Relaxed structures from a DFT study of the reaction Mg(C5H5)2(g) + H* → MgC5H5* + C5H6(g) (exchange with a surface group; the molecule's C atom bonds to the surface group's H atom, and the rest of the molecule stays on the surface) at a surface N atom on H-covered AlN(000-1)

They can include metastable forms and reference structures, such as a clean host or a free molecule. Learned potentials proposed many of the starting structures, and made any amorphous part.

A slab (Al48H27N51), relaxed in r2SCAN+rVV10 with the first 45 atoms held:
126
Lattice="10.7519 0 0 -5.3759 9.3114 0 0 0 30" pbc="T T F"
H 0.842 0.057 6
H 2.317 0.795 6
H 7.594 2.252 6
H 6.218 3.161 6
H 7.692 3.899 6
H 2.218 5.356 6
H 0.842 6.265 6
H 2.317 7.003 6
H -3.158 8.459 6
N 1.792 0 6.337
N 7.168 3.104 6.337
N 1.792 6.208 6.337
H 7.168 0 6.707
H -0.896 1.552 6.707
H 4.48 1.552 6.707
H 1.792 3.104 6.707
H -0.896 4.656 6.707
H 4.48 4.656 6.707
H -3.584 6.208 6.707
H -0.896 7.76 6.707
H 4.48 7.76 6.707
Al 1.792 0 8.287
Al 7.168 0 8.287
Al -0.896 1.552 8.287
Al 4.48 1.552 8.287
Al 1.792 3.104 8.287
Al 7.168 3.104 8.287
Al -0.896 4.656 8.287
Al 4.48 4.656 8.287
Al -3.584 6.208 8.287
Al 1.792 6.208 8.287
Al -0.896 7.76 8.287
Al 4.48 7.76 8.287
N 3.584 0 8.875
N 8.96 0 8.875
N 0.896 1.552 8.875
N 6.272 1.552 8.875
N -1.792 3.104 8.875
N 3.584 3.104 8.875
N 0.896 4.656 8.875
N 6.272 4.656 8.875
N -1.792 6.208 8.875
N 3.584 6.208 8.875
N -4.48 7.76 8.875
N 0.896 7.76 8.875
Al 8.96 0 10.748
Al 3.584 3.104 10.749
Al -1.792 6.208 10.749
Al 3.578 0 10.763
Al 0.899 1.547 10.763
Al 6.275 1.557 10.763
Al 8.954 3.104 10.763
Al 0.899 4.661 10.763
Al 6.275 4.651 10.763
Al 3.578 6.208 10.763
Al -4.477 7.764 10.763
Al 0.899 7.755 10.763
N 1.792 0 11.393
N 7.168 0 11.37
N -0.896 1.552 11.37
N 4.48 1.552 11.37
N 1.792 3.104 11.37
N 7.168 3.104 11.393
N -0.896 4.656 11.37
N 4.48 4.655 11.37
N -3.584 6.208 11.369
N 1.792 6.207 11.393
N -0.896 7.759 11.37
N 4.48 7.76 11.37
Al 7.158 0 13.246
Al 4.485 1.543 13.246
Al -0.891 1.561 13.246
Al 1.781 3.104 13.246
Al -0.891 4.647 13.246
Al 4.485 4.665 13.246
Al 7.158 6.207 13.246
Al -0.891 7.769 13.246
Al 4.485 7.751 13.246
Al 1.792 0 13.29
Al 7.168 3.104 13.29
Al 1.792 6.208 13.29
N 3.6 0 13.874
N 8.96 0 13.874
N 6.264 1.538 13.874
N 0.888 1.565 13.874
N -1.776 3.104 13.874
N 3.584 3.104 13.874
N 0.888 4.642 13.874
N 6.264 4.669 13.874
N -1.792 6.208 13.875
N 3.6 6.208 13.874
N 6.264 7.746 13.874
N 0.888 7.773 13.874
Al 8.96 0 15.732
Al 3.584 3.104 15.732
Al -1.792 6.208 15.732
Al 3.517 0 15.766
Al 0.929 1.494 15.766
Al 6.305 1.61 15.766
Al 8.893 3.104 15.766
Al 6.305 4.598 15.766
Al 0.929 4.714 15.766
Al 3.517 6.208 15.766
Al 0.929 7.702 15.766
Al -4.447 7.817 15.766
N 1.792 0 16.31
N 7.167 0 16.333
N -0.896 1.552 16.334
N 4.48 1.552 16.333
N 1.792 3.104 16.334
N 7.168 3.104 16.31
N -0.896 4.655 16.333
N 4.48 4.656 16.333
N -3.585 6.208 16.334
N 1.792 6.208 16.31
N -0.896 7.76 16.333
N 4.48 7.759 16.333
H 7.182 0 17.355
H 9.848 1.539 17.356
H 4.473 1.565 17.356
H 1.807 3.104 17.356
H 4.473 4.643 17.355
H -0.903 4.668 17.355
H -3.569 6.208 17.356
H -0.903 7.747 17.356
H 4.472 7.772 17.356

A slab (Al48C10H37MgN51), relaxed in r2SCAN+rVV10 with the first 45 atoms held:
147
Lattice="10.7519 0 0 -5.3759 9.3114 0 0 0 30" pbc="T T F"
H 0.842 0.057 6
H 2.317 0.795 6
H 7.594 2.252 6
H 6.218 3.161 6
H 7.692 3.899 6
H 2.218 5.356 6
H 0.842 6.265 6
H 2.317 7.003 6
H -3.158 8.459 6
N 1.792 0 6.337
N 7.168 3.104 6.337
N 1.792 6.208 6.337
H 7.168 0 6.707
H -0.896 1.552 6.707
H 4.48 1.552 6.707
H 1.792 3.104 6.707
H -0.896 4.656 6.707
H 4.48 4.656 6.707
H -3.584 6.208 6.707
H -0.896 7.76 6.707
H 4.48 7.76 6.707
Al 1.792 0 8.287
Al 7.168 0 8.287
Al -0.896 1.552 8.287
Al 4.48 1.552 8.287
Al 1.792 3.104 8.287
Al 7.168 3.104 8.287
Al -0.896 4.656 8.287
Al 4.48 4.656 8.287
Al -3.584 6.208 8.287
Al 1.792 6.208 8.287
Al -0.896 7.76 8.287
Al 4.48 7.76 8.287
N 3.584 0 8.875
N 8.96 0 8.875
N 0.896 1.552 8.875
N 6.272 1.552 8.875
N -1.792 3.104 8.875
N 3.584 3.104 8.875
N 0.896 4.656 8.875
N 6.272 4.656 8.875
N -1.792 6.208 8.875
N 3.584 6.208 8.875
N -4.48 7.76 8.875
N 0.896 7.76 8.875
Al 8.961 0 10.75
Al -1.793 6.209 10.75
Al 3.581 0 10.758
Al 0.898 1.549 10.759
Al 6.274 1.556 10.764
Al 3.582 3.102 10.751
Al 8.954 3.102 10.764
Al 0.9 4.66 10.766
Al 6.275 4.65 10.765
Al 3.578 6.208 10.765
Al -4.478 7.762 10.759
Al 0.899 7.755 10.764
N 1.793 -0.001 11.384
N 7.17 0 11.369
N 4.478 1.547 11.375
N -0.892 1.55 11.375
N 1.79 3.098 11.375
N 7.168 3.102 11.392
N -0.898 4.656 11.364
N 4.478 4.654 11.364
N -3.586 6.212 11.375
N 1.792 6.209 11.392
N -0.898 7.764 11.372
N 4.484 7.761 11.375
Al 7.156 0.001 13.245
Al -0.888 4.644 13.238
Al 4.484 4.663 13.24
Al -0.894 7.768 13.248
Al 4.481 1.544 13.253
Al -0.89 1.556 13.252
Al 1.785 3.099 13.256
Al 7.168 3.1 13.291
Al 1.792 6.208 13.293
Al 7.16 6.209 13.253
Al 4.486 7.755 13.253
Al -3.585 9.31 13.264
N 8.957 0.001 13.88
N 0.896 1.539 13.897
N 6.259 1.534 13.874
N -1.771 3.101 13.87
N 3.587 3.103 13.866
N 0.887 4.64 13.859
N 6.263 4.669 13.858
N -1.786 6.206 13.863
N 3.606 6.21 13.866
N -4.478 7.767 13.898
N 0.882 7.778 13.869
N -1.8 9.309 13.903
Al 8.948 0.003 15.74
Al 3.583 3.112 15.732
Al 6.302 4.592 15.748
Al -1.782 6.195 15.719
Al 3.537 0.004 15.786
Al 0.923 1.516 15.785
Al 6.299 1.608 15.771
Al 8.897 3.105 15.765
Al 0.935 4.705 15.755
Al 3.519 6.204 15.76
Al 0.928 7.702 15.761
Al -4.454 7.797 15.783
N 9.856 1.547 16.345
N 4.475 1.554 16.334
N 1.793 3.097 16.285
N 7.169 3.102 16.287
N -0.889 4.651 16.326
N 4.487 4.663 16.316
N -3.577 6.198 16.28
N 1.791 6.209 16.279
N -0.901 7.756 16.337
N 4.477 7.766 16.332
N 1.784 9.31 16.337
N -3.584 9.309 16.48
H 1.81 3.158 17.314
H 4.45 4.606 17.337
H -0.869 4.651 17.348
H -3.554 6.179 17.297
H 4.436 1.635 17.356
H 9.839 1.577 17.368
H -0.89 7.709 17.359
H 4.456 7.767 17.354
H 1.792 9.309 17.359
H 5.671 6.498 18.611
Mg -3.549 9.308 18.592
H 2.632 5.101 18.863
H -2.383 6.313 18.858
C 2.482 4.072 19.165
C 6.305 7.106 19.24
C 3.472 3.092 19.33
H 4.543 3.242 19.266
C 1.23 3.485 19.417
H 0.274 3.993 19.408
C -3.038 7.005 19.37
C 2.845 1.885 19.71
C 1.43 2.137 19.765
H 3.362 1.062 20.189
H 0.684 1.515 20.242
C 5.849 8.051 20.191
C -2.634 7.877 20.407
H 4.817 8.316 20.375
H -1.624 8.001 20.769
C -3.783 8.511 20.919
H -3.796 9.24 21.715

A slab (Al48C10H37MgN51), relaxed in r2SCAN+rVV10 with the first 45 atoms held:
147
Lattice="10.7519 0 0 -5.3759 9.3114 0 0 0 30" pbc="T T F"
H 0.842 0.057 6
H 2.317 0.795 6
H 7.594 2.252 6
H 6.218 3.161 6
H 7.692 3.899 6
H 2.218 5.356 6
H 0.842 6.265 6
H 2.317 7.003 6
H -3.158 8.459 6
N 1.792 0 6.337
N 7.168 3.104 6.337
N 1.792 6.208 6.337
H 7.168 0 6.707
H -0.896 1.552 6.707
H 4.48 1.552 6.707
H 1.792 3.104 6.707
H -0.896 4.656 6.707
H 4.48 4.656 6.707
H -3.584 6.208 6.707
H -0.896 7.76 6.707
H 4.48 7.76 6.707
Al 1.792 0 8.287
Al 7.168 0 8.287
Al -0.896 1.552 8.287
Al 4.48 1.552 8.287
Al 1.792 3.104 8.287
Al 7.168 3.104 8.287
Al -0.896 4.656 8.287
Al 4.48 4.656 8.287
Al -3.584 6.208 8.287
Al 1.792 6.208 8.287
Al -0.896 7.76 8.287
Al 4.48 7.76 8.287
N 3.584 0 8.875
N 8.96 0 8.875
N 0.896 1.552 8.875
N 6.272 1.552 8.875
N -1.792 3.104 8.875
N 3.584 3.104 8.875
N 0.896 4.656 8.875
N 6.272 4.656 8.875
N -1.792 6.208 8.875
N 3.584 6.208 8.875
N -4.48 7.76 8.875
N 0.896 7.76 8.875
Al -1.79 6.208 10.75
Al 0.9 1.547 10.766
Al 6.275 1.557 10.765
Al 3.583 3.106 10.75
Al 8.954 3.105 10.764
Al 0.898 4.659 10.76
Al 6.275 4.652 10.764
Al 3.581 6.208 10.757
Al -4.477 7.764 10.765
Al 0.898 7.757 10.759
Al -1.798 9.31 10.764
Al 3.583 9.31 10.75
N 4.478 1.553 11.363
N 9.854 1.551 11.364
N 1.791 3.109 11.374
N 7.168 3.106 11.392
N -0.892 4.658 11.375
N 4.478 4.661 11.374
N -3.581 6.207 11.37
N 1.793 6.209 11.384
N -0.892 7.758 11.376
N 4.477 7.755 11.373
N -3.583 9.31 11.393
N 1.79 9.307 11.374
Al 4.485 1.543 13.238
Al -0.888 1.563 13.239
Al 7.157 6.207 13.246
Al 1.792 -0.001 13.294
Al 1.784 3.108 13.254
Al 7.168 3.107 13.292
Al -0.89 4.652 13.253
Al 4.482 4.665 13.251
Al 1.791 6.207 13.265
Al 4.481 7.749 13.25
Al -0.89 7.763 13.254
Al 1.784 9.309 13.252
N 8.964 0 13.864
N 6.263 1.538 13.858
N 0.888 1.568 13.859
N -1.772 3.107 13.866
N 3.59 3.104 13.864
N 0.897 4.666 13.894
N 6.258 4.675 13.874
N -1.795 6.208 13.884
N 3.575 6.207 13.906
N 6.258 7.74 13.868
N 0.898 7.752 13.899
N -1.769 9.309 13.868
Al 8.97 0.013 15.721
Al 6.302 1.616 15.748
Al 3.583 3.096 15.725
Al -1.802 6.204 15.747
Al 3.518 0.003 15.761
Al 0.933 1.504 15.757
Al 8.898 3.103 15.762
Al 6.302 4.6 15.768
Al 0.919 4.687 15.781
Al 3.531 6.205 15.791
Al 0.921 7.721 15.783
Al -4.448 7.816 15.759
N 7.172 0.01 16.283
N 4.484 1.549 16.324
N -0.891 1.555 16.316
N 1.799 3.111 16.283
N 7.169 3.106 16.285
N -0.897 4.659 16.336
N 4.475 4.652 16.343
N 7.158 6.209 16.338
N -0.897 7.756 16.342
N 4.475 7.761 16.332
N -3.584 9.309 16.276
N 1.785 6.206 16.479
H 7.192 0.033 17.3
H -0.855 1.582 17.338
H 4.457 1.585 17.346
H 1.819 3.048 17.312
H -0.883 4.601 17.359
H 4.469 4.586 17.365
H -3.585 6.209 17.361
H -0.922 7.767 17.365
H 4.482 7.799 17.354
Mg 1.721 6.184 18.591
H 3.2 9.017 18.713
H 0.48 9.127 18.782
H 1.131 1.031 18.864
C 1.237 2.066 19.162
H -0.859 2.809 19.251
C 0.206 3.002 19.32
C 2.538 8.394 19.298
C 1.121 8.455 19.337
H 3.441 2.248 19.408
C 2.463 2.712 19.41
C 0.776 4.238 19.691
C 2.201 4.052 19.752
H 2.916 4.711 20.229
H 0.219 5.04 20.159
C 2.96 7.464 20.278
C 0.679 7.571 20.349
H 3.985 7.228 20.525
H -0.349 7.418 20.647
C 1.811 6.972 20.935
H 1.799 6.241 21.728

A slab (Al48C10H37MgN51), relaxed in r2SCAN+rVV10 with the first 45 atoms held:
147
Lattice="10.7519 0 0 -5.3759 9.3114 0 0 0 30" pbc="T T F"
H 0.842 0.057 6
H 2.317 0.795 6
H 7.594 2.252 6
H 6.218 3.161 6
H 7.692 3.899 6
H 2.218 5.356 6
H 0.842 6.265 6
H 2.317 7.003 6
H -3.158 8.459 6
N 1.792 0 6.337
N 7.168 3.104 6.337
N 1.792 6.208 6.337
H 7.168 0 6.707
H -0.896 1.552 6.707
H 4.48 1.552 6.707
H 1.792 3.104 6.707
H -0.896 4.656 6.707
H 4.48 4.656 6.707
H -3.584 6.208 6.707
H -0.896 7.76 6.707
H 4.48 7.76 6.707
Al 1.792 0 8.287
Al 7.168 0 8.287
Al -0.896 1.552 8.287
Al 4.48 1.552 8.287
Al 1.792 3.104 8.287
Al 7.168 3.104 8.287
Al -0.896 4.656 8.287
Al 4.48 4.656 8.287
Al -3.584 6.208 8.287
Al 1.792 6.208 8.287
Al -0.896 7.76 8.287
Al 4.48 7.76 8.287
N 3.584 0 8.875
N 8.96 0 8.875
N 0.896 1.552 8.875
N 6.272 1.552 8.875
N -1.792 3.104 8.875
N 3.584 3.104 8.875
N 0.896 4.656 8.875
N 6.272 4.656 8.875
N -1.792 6.208 8.875
N 3.584 6.208 8.875
N -4.48 7.76 8.875
N 0.896 7.76 8.875
Al -1.789 6.207 10.75
Al 0.899 1.548 10.765
Al 6.276 1.557 10.765
Al 3.582 3.106 10.75
Al 8.954 3.105 10.764
Al 0.898 4.659 10.76
Al 6.274 4.651 10.764
Al 3.58 6.208 10.758
Al -4.477 7.764 10.764
Al 0.898 7.756 10.759
Al -1.797 9.31 10.763
Al 3.583 9.309 10.751
N 1.793 -0.001 11.391
N 4.478 1.553 11.362
N 9.854 1.551 11.364
N 1.79 3.109 11.376
N 7.168 3.106 11.393
N -0.891 4.656 11.375
N 4.477 4.661 11.374
N -3.582 6.207 11.365
N 1.793 6.208 11.388
N -0.891 7.758 11.375
N 4.477 7.754 11.375
N 1.79 9.306 11.375
Al 4.486 1.542 13.236
Al -0.89 1.561 13.238
Al 7.157 6.206 13.239
Al 1.793 0 13.289
Al 1.784 3.108 13.255
Al 7.169 3.107 13.293
Al -0.888 4.649 13.253
Al 4.481 4.666 13.252
Al 1.79 6.208 13.27
Al 4.481 7.748 13.252
Al -0.889 7.764 13.253
Al 1.784 9.308 13.254
N 8.965 -0.001 13.866
N 6.262 1.538 13.856
N 0.886 1.567 13.861
N -1.77 3.105 13.87
N 3.59 3.103 13.865
N 0.898 4.664 13.903
N 6.258 4.675 13.871
N -1.795 6.206 13.871
N 3.575 6.207 13.911
N 6.262 7.741 13.862
N 0.897 7.753 13.905
N -1.771 9.31 13.867
Al 8.967 0.011 15.723
Al 6.305 1.612 15.746
Al 3.594 3.092 15.721
Al -1.805 6.203 15.728
Al 3.518 0.002 15.761
Al 0.928 1.492 15.753
Al 8.894 3.102 15.766
Al 6.301 4.601 15.765
Al 0.922 4.697 15.793
Al 3.525 6.206 15.8
Al 0.922 7.722 15.794
Al -4.443 7.814 15.751
N 7.175 0.012 16.293
N 4.487 1.545 16.327
N -0.891 1.555 16.332
N 1.803 3.095 16.284
N 7.165 3.106 16.279
N -0.901 4.661 16.333
N 4.474 4.651 16.342
N 7.16 6.208 16.331
N -0.906 7.751 16.331
N 4.485 7.759 16.324
N -3.585 9.309 16.282
N 1.782 6.21 16.494
H 7.2 0.088 17.314
H 1.832 3.088 17.303
H 4.542 7.792 17.343
H 9.842 1.524 17.355
H 4.499 1.556 17.35
H 4.477 4.603 17.364
H -0.92 4.664 17.356
H -3.577 6.212 17.354
H -0.965 7.738 17.351
H 3.117 8.395 18.408
H 0.39 8.662 18.445
H 0.333 3.26 18.58
Mg 1.683 6.206 18.676
H 3.024 3.312 18.947
C 0.885 3.929 19.225
C 2.476 8.334 19.276
C 1.037 8.48 19.292
C 2.29 3.952 19.42
C 0.305 4.849 20.131
H -0.753 5.035 20.259
C 2.568 4.882 20.452
C 2.921 8.446 20.609
C 0.657 8.676 20.631
H 3.544 5.118 20.85
C 1.344 5.423 20.896
H 3.95 8.373 20.933
H -0.358 8.809 20.98
C 1.809 8.653 21.43
H 1.229 6.18 21.654
H 1.83 8.75 22.506

A slab (Al48C5H31MgN51), relaxed in r2SCAN+rVV10 with the first 45 atoms held:
136
Lattice="10.7519 0 0 -5.3759 9.3114 0 0 0 30" pbc="T T F"
H 0.842 0.057 6
H 2.317 0.795 6
H 7.594 2.252 6
H 6.218 3.161 6
H 7.692 3.899 6
H 2.218 5.356 6
H 0.842 6.265 6
H 2.317 7.003 6
H -3.158 8.459 6
N 1.792 0 6.337
N 7.168 3.104 6.337
N 1.792 6.208 6.337
H 7.168 0 6.707
H -0.896 1.552 6.707
H 4.48 1.552 6.707
H 1.792 3.104 6.707
H -0.896 4.656 6.707
H 4.48 4.656 6.707
H -3.584 6.208 6.707
H -0.896 7.76 6.707
H 4.48 7.76 6.707
Al 1.792 0 8.287
Al 7.168 0 8.287
Al -0.896 1.552 8.287
Al 4.48 1.552 8.287
Al 1.792 3.104 8.287
Al 7.168 3.104 8.287
Al -0.896 4.656 8.287
Al 4.48 4.656 8.287
Al -3.584 6.208 8.287
Al 1.792 6.208 8.287
Al -0.896 7.76 8.287
Al 4.48 7.76 8.287
N 3.584 0 8.875
N 8.96 0 8.875
N 0.896 1.552 8.875
N 6.272 1.552 8.875
N -1.792 3.104 8.875
N 3.584 3.104 8.875
N 0.896 4.656 8.875
N 6.272 4.656 8.875
N -1.792 6.208 8.875
N 3.584 6.208 8.875
N -4.48 7.76 8.875
N 0.896 7.76 8.875
Al 3.584 3.106 10.749
Al 3.582 9.308 10.746
Al 0.898 1.551 10.762
Al 6.275 1.557 10.763
Al 8.952 3.109 10.762
Al 0.9 4.662 10.766
Al 6.274 4.654 10.766
Al -1.792 6.206 10.753
Al 3.577 6.208 10.769
Al 0.9 7.75 10.766
Al -4.478 7.76 10.757
Al -1.793 9.31 10.756
N 4.479 1.55 11.367
N 9.848 1.551 11.354
N 1.794 3.106 11.369
N 7.165 3.106 11.393
N -0.895 4.657 11.377
N 4.481 4.657 11.372
N -3.584 6.212 11.382
N 1.793 6.206 11.406
N -0.897 7.759 11.374
N 4.486 7.76 11.378
N -3.581 9.306 11.373
N 1.791 9.309 11.368
Al 4.485 1.551 13.241
Al 9.839 1.557 13.22
Al -0.889 7.761 13.249
Al -3.583 9.306 13.25
Al 1.776 9.304 13.243
Al 1.789 3.113 13.251
Al 7.165 3.111 13.29
Al -0.878 4.645 13.259
Al 4.488 4.667 13.251
Al 1.789 6.195 13.316
Al 7.162 6.215 13.263
Al 4.49 7.752 13.257
N 0.876 1.546 13.799
N 3.589 0.001 13.875
N 6.263 1.537 13.865
N -1.779 3.102 13.868
N 3.596 3.104 13.869
N 0.891 4.631 13.905
N 6.266 4.679 13.881
N -1.789 6.206 13.888
N 3.607 6.212 13.883
N -4.474 7.769 13.913
N 0.883 7.771 13.881
N 3.577 9.309 13.869
Al 0.891 1.565 15.644
Al 6.301 1.614 15.749
Al 3.534 3.122 15.741
Al -1.778 6.19 15.747
Al -1.835 9.308 15.746
Al 3.566 9.31 15.726
Al 8.884 3.109 15.76
Al 6.296 4.61 15.775
Al 3.52 6.208 15.777
Al 0.928 7.681 15.773
Al -4.439 7.852 15.81
Al 0.974 4.625 15.852
N 9.844 1.549 16.292
N 7.158 3.108 16.3
N 4.478 4.66 16.336
N 1.795 6.191 16.311
N -0.904 7.76 16.339
N 4.484 7.776 16.348
N 1.775 9.309 16.33
N 1.798 0.093 16.382
N 4.472 1.553 16.351
N 1.801 3.01 16.377
N -0.892 4.639 16.353
N -3.578 6.231 16.353
H -0.866 1.557 17.314
H 7.17 0.007 17.353
H 4.621 1.582 17.364
H -0.915 4.628 17.375
H 4.438 4.629 17.357
H -3.558 6.2 17.375
H -0.91 7.76 17.362
H 4.442 7.785 17.37
Mg 2.201 1.57 17.889
H 4.542 2.695 19.584
H 4.22 0.024 19.669
C 3.603 2.173 19.71
C 3.433 0.762 19.756
C 2.341 2.773 19.918
H 2.136 3.833 19.924
C 2.067 0.496 19.994
C 1.387 1.738 20.085
H -3.756 8.83 20.094
H 0.335 1.874 20.29
